Relaxed structures: Fm-3m Ac(111) on C2/c SrAl4O7(100)

7 cells of Ac(111) on 2 of SrAl4O7(100), with [2-31] along [01-1]; the film is strained by +4.6% and −1.7% in the plane and −0.7% along its normal. The learned potential PET-MAD placed the film on the substrate, for up to three pairs of terminations. DFT then relaxed up to 6 Å on each side of the interface, with the rest of the substrate held and the rest of the film rigid, and the same atoms of each slab alone.

The interface (Ac28Al48O84Sr12), relaxed in r2SCAN+rVV10:
172
Lattice="5.5341 9.0115 0 -5.5341 9.0115 0 0 0 43.2" pbc="T T F"
O -2.176 8.813 6.967
O 3.358 8.813 6.967
Sr -1.154 6.594 7.257
Sr -1.154 15.606 7.257
O -0.379 2.238 7.935
O -2.256 4.504 7.928
O -0.379 11.249 7.935
O -2.256 13.515 7.928
O 0.365 4.993 8.089
Al -1.138 9.763 8.066
Al 4.396 9.763 8.066
O 0.365 14.004 8.089
Al -3.488 8.602 8.224
Al 2.046 8.602 8.224
Al -0.802 3.768 8.546
Al -0.802 12.779 8.546
O -3.183 6.946 8.573
O 2.351 6.946 8.573
Al 1.942 5.259 8.711
O 0.226 8.619 8.682
Al 1.942 14.27 8.711
O 0.226 17.631 8.682
O -2.583 9.826 9.14
O 2.951 9.826 9.14
O -0.95 3.908 10.382
O 1.818 4.798 10.423
O -0.95 12.92 10.382
O 1.818 13.81 10.423
Al 0.209 8.197 10.568
Al 0.209 17.208 10.568
Al -2.553 9.805 10.871
Al 2.981 9.805 10.871
O -0.315 6.613 11.041
O -0.315 15.625 11.041
Al 0.226 4.976 11.235
Al 0.226 13.987 11.235
O -3.791 8.633 11.287
O 1.743 8.633 11.287
O -0.965 9.263 11.318
O 4.569 9.262 11.318
Al -2.491 12.907 11.318
Al 3.043 12.907 11.318
O -2.985 11.293 11.585
O 2.549 11.293 11.585
Sr 0.548 1.714 12.808
O 0.548 4.277 12.808
O -2.219 4.734 12.808
Sr -2.219 7.298 12.808
Sr 3.315 7.298 12.808
Sr 0.548 10.725 12.808
O 0.548 13.289 12.808
O -2.219 13.746 12.808
Al -1.861 3.968 14.328
Al 0.906 5.043 14.328
O -0.667 8.661 14.294
O 4.867 8.661 14.294
O -3.434 9.362 14.294
O 2.1 9.362 14.294
Al -1.861 12.98 14.328
Al 0.906 14.055 14.328
O -1.319 2.335 14.373
O -4.086 6.676 14.373
O 1.448 6.676 14.373
O -1.319 11.347 14.373
Al -4.627 8.228 14.912
Al 0.907 8.228 14.912
Al -1.86 9.795 14.912
Al 3.674 9.795 14.912
O 2.083 4.002 15.186
O -0.684 5.009 15.186
O 2.083 13.014 15.186
O -0.684 14.021 15.186
O -4.72 8.508 16.679
O 0.814 8.508 16.679
O -1.953 9.515 16.679
O 3.581 9.515 16.679
Al 1.991 3.722 16.953
Al -0.776 5.29 16.953
Al 1.991 12.733 16.953
Al -0.776 14.301 16.953
O -1.318 6.841 17.492
Al -0.775 8.474 17.537
Al 4.759 8.474 17.537
Al -3.542 9.549 17.537
Al 1.992 9.549 17.537
O -4.085 11.182 17.492
O 1.449 11.182 17.492
O -1.318 15.853 17.492
O -1.97 4.156 17.571
O 0.797 4.856 17.571
O -1.97 13.167 17.571
O 0.797 13.867 17.571
Sr -0.418 2.792 19.057
Sr -3.185 6.22 19.057
Sr 2.349 6.22 19.057
O -3.185 8.783 19.057
O 2.349 8.783 19.057
O -0.418 9.24 19.057
O 5.116 9.24 19.057
Sr -0.418 11.803 19.057
O 1.24 4.165 20.514
O -1.525 4.821 20.53
O 3.214 11.183 20.523
O 1.216 13.236 20.527
O -1.551 13.846 20.524
Al -0.106 8.457 20.574
Al -2.896 9.565 20.576
Al 2.637 9.576 20.565
O -2.244 11.153 20.627
Al -0.141 17.528 20.615
O 0.506 6.854 20.723
O 0.48 15.921 20.685
Al 2.786 12.741 21.146
Al 0.026 5.244 21.216
Al -2.738 12.724 21.168
Al -0.005 14.33 21.16
O -1.731 8.456 21.375
O 3.785 8.556 21.462
O 1.057 9.525 21.471
O -4.5 9.609 21.452
O 0.145 4.931 22.947
O 2.701 12.792 22.902
O -0.008 14.051 22.936
O -2.704 12.848 22.962
Al -1.868 8.061 23.094
Al 3.632 8.185 23.22
Al -4.646 9.759 23.25
Al 0.899 9.76 23.233
O -2.152 6.454 23.6
O 3.2 6.541 23.566
Al 1.102 12.851 23.689
Al 1.226 3.86 23.804
O 5.203 8.646 23.75
O -0.435 8.77 23.802
O -3.114 9.072 23.789
O 0.349 11.3 23.805
Al -1.594 13.992 23.923
O 2.319 9.088 24.012
O 0.867 2.222 24.119
Al -1.949 4.787 24.255
Sr 0.857 6.77 24.457
Sr 1.126 15.968 24.641
O 1.835 13.673 25.043
Ac -1.78 10.757 25.188
O 1.639 4.554 25.372
Ac 2.616 9.427 26.698
Ac -0.074 3.39 26.908
Ac 3.207 5.439 27.222
Ac 1.52 13.335 27.376
Ac -1.139 7.213 27.761
Ac -4.774 8.319 28.073
Ac 0.265 10.59 30.002
Ac -3.44 11.809 30.174
Ac 1.353 6.799 30.444
Ac -1.839 4.333 30.485
Ac 4.198 9.573 30.602
Ac -0.336 14.57 30.68
Ac -2.642 8.127 30.977
Ac -0.209 2.601 33.776
Ac 2.953 5.175 33.776
Ac -1 6.463 33.776
Ac 2.163 9.037 33.776
Ac -1.79 10.325 33.776
Ac 1.372 12.9 33.776
Ac 0.581 16.762 33.776
Ac 0.671 4.797 36.84
Ac -3.282 6.085 36.84
Ac 3.833 7.372 36.84
Ac -0.119 8.659 36.84
Ac -4.072 9.947 36.84
Ac 3.043 11.234 36.84
Ac -0.91 12.521 36.84

The strained slab of Fm-3m Ac(111) alone (Ac28), relaxed in r2SCAN+rVV10:
28
Lattice="5.5341 9.0115 0 -5.5341 9.0115 0 0 0 22.4" pbc="T T F"
Ac -0.698 2.588 6.448
Ac 2.465 5.161 6.445
Ac -1.489 6.45 6.444
Ac 1.675 9.024 6.445
Ac -2.279 10.312 6.447
Ac 0.885 12.886 6.445
Ac 0.093 16.748 6.448
Ac 1.602 2.94 9.537
Ac -2.351 4.229 9.537
Ac 0.812 6.802 9.536
Ac -3.141 8.09 9.537
Ac 3.973 9.376 9.537
Ac 0.022 10.664 9.536
Ac -0.77 14.525 9.536
Ac -0.574 2.639 12.781
Ac 2.588 5.213 12.781
Ac -1.365 6.501 12.781
Ac 1.797 9.075 12.781
Ac -2.156 10.363 12.781
Ac 1.007 12.938 12.781
Ac 0.216 16.8 12.781
Ac 0.306 4.835 15.845
Ac -3.647 6.123 15.845
Ac 3.468 7.41 15.845
Ac -0.485 8.697 15.845
Ac -4.438 9.985 15.845
Ac 2.677 11.272 15.845
Ac -1.275 12.559 15.845
